Relaxed surfaces of PdSi (Pnma)

Miller indices refer to the conventional cell with roughly a = 5.6 Å, b = 3.4 Å, c = 6.2 Å. A slab's termination, or an adsorbate's site, needn't be the most stable one. Unless it was free, the lattice is the bulk crystal's, which may come from another functional.

A (011) slab (12 Pd and 12 Si atoms), relaxed in RPBE:
24
Lattice="5.6635 0 0 0 7.1326 0 0 0 22.3043" pbc="T T F"
Si 3.792 0.66 7.334
Si 4.704 4.226 7.334
Pd 5.658 2.073 8.113
Pd 2.837 5.639 8.113
Pd 2.896 2.788 8.344
Pd 5.599 6.354 8.344
Si 1.817 0.655 9.008
Si 1.015 4.221 9.008
Si 4.638 2.748 10.221
Si 3.857 6.314 10.221
Pd 0.022 0.624 11.028
Pd 2.81 4.19 11.028
Pd 2.853 1.248 11.277
Pd 5.642 4.814 11.277
Si 1.025 2.69 12.083
Si 1.806 6.257 12.083
Si 4.648 1.217 13.297
Si 3.847 4.783 13.297
Pd 2.768 2.65 13.96
Pd 0.064 6.216 13.96
Pd 0.005 3.365 14.191
Pd 2.826 6.931 14.191
Si 0.96 1.212 14.97
Si 1.872 4.778 14.97

A (011) slab with H added as an adsorbate (1 H, 24 Pd and 24 Si atoms), relaxed in RPBE with the first 24 atoms held:
49
Lattice="5.6635 7.1326 0 -5.6635 7.1326 0 0 0 22.3043" pbc="T T F"
Si -0.96 4.226 6.084
Si -1.872 7.792 6.084
Si 3.792 7.792 6.084
Si -0.96 11.359 6.084
Pd -0.005 2.073 6.863
Pd -2.826 5.639 6.863
Pd 2.837 5.639 6.863
Pd -0.005 9.206 6.863
Pd -0.064 6.354 7.094
Pd -2.768 9.92 7.094
Pd 2.896 9.92 7.094
Pd -0.064 13.487 7.094
Si 1.015 4.221 7.758
Si -3.847 7.787 7.758
Si 1.817 7.787 7.758
Si 1.015 11.354 7.758
Si -1.025 2.748 8.971
Si -1.806 6.314 8.971
Si 3.857 6.314 8.971
Si -1.025 9.88 8.971
Pd 0.022 0.624 9.778
Pd -2.853 4.19 9.778
Pd 2.81 4.19 9.778
Pd 0.022 7.756 9.778
Pd -0.027 4.804 10.036
Pd -2.817 8.378 10.027
Pd 2.861 8.384 10.01
Pd -0.021 11.948 10.021
Si 1.029 2.687 10.84
Si -3.856 6.26 10.837
Si 1.802 6.256 10.827
Si 1.032 9.835 10.8
Si -1.835 11.912 12.04
Si -1.829 4.766 12.056
Si -1.005 8.335 12.078
Si 4.63 8.346 12.057
Pd 0.055 6.2 12.706
Pd -2.889 9.774 12.724
Pd 2.744 9.776 12.739
Pd 0.051 13.343 12.691
Pd 0.002 3.354 12.945
Pd -2.838 6.922 12.949
Pd 2.816 6.914 12.947
Pd 0.009 10.492 12.893
Si 1.86 4.781 13.716
Si -4.704 8.335 13.709
Si 1.859 11.9 13.712
Si 0.964 8.319 13.753
H 0.61 8.371 15.216

A (011) slab with CO added as an adsorbate (1 C, 1 O, 24 Pd and 24 Si atoms), relaxed in RPBE with the first 24 atoms held:
50
Lattice="5.6635 7.1326 0 -5.6635 7.1326 0 0 0 22.3043" pbc="T T F"
Si -0.96 4.226 6.084
Si -1.872 7.792 6.084
Si 3.792 7.792 6.084
Si -0.96 11.359 6.084
Pd -0.005 2.073 6.863
Pd -2.826 5.639 6.863
Pd 2.837 5.639 6.863
Pd -0.005 9.206 6.863
Pd -0.064 6.354 7.094
Pd -2.768 9.92 7.094
Pd 2.896 9.92 7.094
Pd -0.064 13.487 7.094
Si 1.015 4.221 7.758
Si -3.847 7.787 7.758
Si 1.817 7.787 7.758
Si 1.015 11.354 7.758
Si -1.025 2.748 8.971
Si -1.806 6.314 8.971
Si 3.857 6.314 8.971
Si -1.025 9.88 8.971
Pd 0.022 0.624 9.778
Pd -2.853 4.19 9.778
Pd 2.81 4.19 9.778
Pd 0.022 7.756 9.778
Pd -0.008 4.816 10.004
Pd -2.81 8.388 10.018
Pd 2.859 8.373 10.046
Pd -0.025 11.953 10.019
Si 1.021 2.695 10.831
Si -3.851 6.274 10.802
Si 1.8 6.256 10.838
Si 1.021 9.824 10.824
Si -1.814 11.907 12.03
Si -1.813 4.777 12.081
Si -1 8.329 12.056
Si 4.667 8.342 12.064
Pd 0.074 6.202 12.718
Pd -2.887 9.768 12.689
Pd 2.783 9.775 12.717
Pd 0.055 13.35 12.731
Pd 0.016 3.357 12.945
Pd -2.841 6.919 12.927
Pd 2.835 6.917 12.937
Pd -0.019 10.467 12.943
Si 1.886 4.761 13.722
Si -4.684 8.334 13.729
Si 0.979 8.34 13.716
Si 1.816 11.885 13.681
C -3.353 4.799 15.455
O -3.098 4.825 16.589

A (011) slab with CO added as an adsorbate (1 C, 1 O, 24 Pd and 24 Si atoms), relaxed in RPBE with the first 24 atoms held:
50
Lattice="5.6635 7.1326 0 -5.6635 7.1326 0 0 0 22.3043" pbc="T T F"
Si -0.96 4.226 6.084
Si -1.872 7.792 6.084
Si 3.792 7.792 6.084
Si -0.96 11.359 6.084
Pd -0.005 2.073 6.863
Pd -2.826 5.639 6.863
Pd 2.837 5.639 6.863
Pd -0.005 9.206 6.863
Pd -0.064 6.354 7.094
Pd -2.768 9.92 7.094
Pd 2.896 9.92 7.094
Pd -0.064 13.487 7.094
Si 1.015 4.221 7.758
Si -3.847 7.787 7.758
Si 1.817 7.787 7.758
Si 1.015 11.354 7.758
Si -1.025 2.748 8.971
Si -1.806 6.314 8.971
Si 3.857 6.314 8.971
Si -1.025 9.88 8.971
Pd 0.022 0.624 9.778
Pd -2.853 4.19 9.778
Pd 2.81 4.19 9.778
Pd 0.022 7.756 9.778
Pd -0.013 4.817 10.002
Pd -2.811 8.403 10.024
Pd 2.838 8.394 10.007
Pd -0.021 11.906 9.978
Si -3.824 6.25 10.745
Si 1.81 6.261 10.809
Si 1.024 2.713 10.871
Si 1.031 9.827 10.912
Si -1.834 11.845 12.027
Si -1.83 4.745 12.114
Si -0.988 8.404 12.061
Si 4.641 8.388 12.087
Pd -0.004 13.382 12.418
Pd 0.071 6.204 12.677
Pd 2.8 9.779 12.731
Pd -2.769 6.889 12.815
Pd -2.921 9.753 12.78
Pd 2.807 6.908 12.917
Pd 0.002 3.301 13.013
Pd 0.052 10.573 13.055
Si 1.855 4.753 13.661
Si 0.992 8.393 13.657
Si -4.634 8.058 13.841
Si -4.172 5.276 14.057
C -4.707 6.721 15.427
O -4.891 6.8 16.599
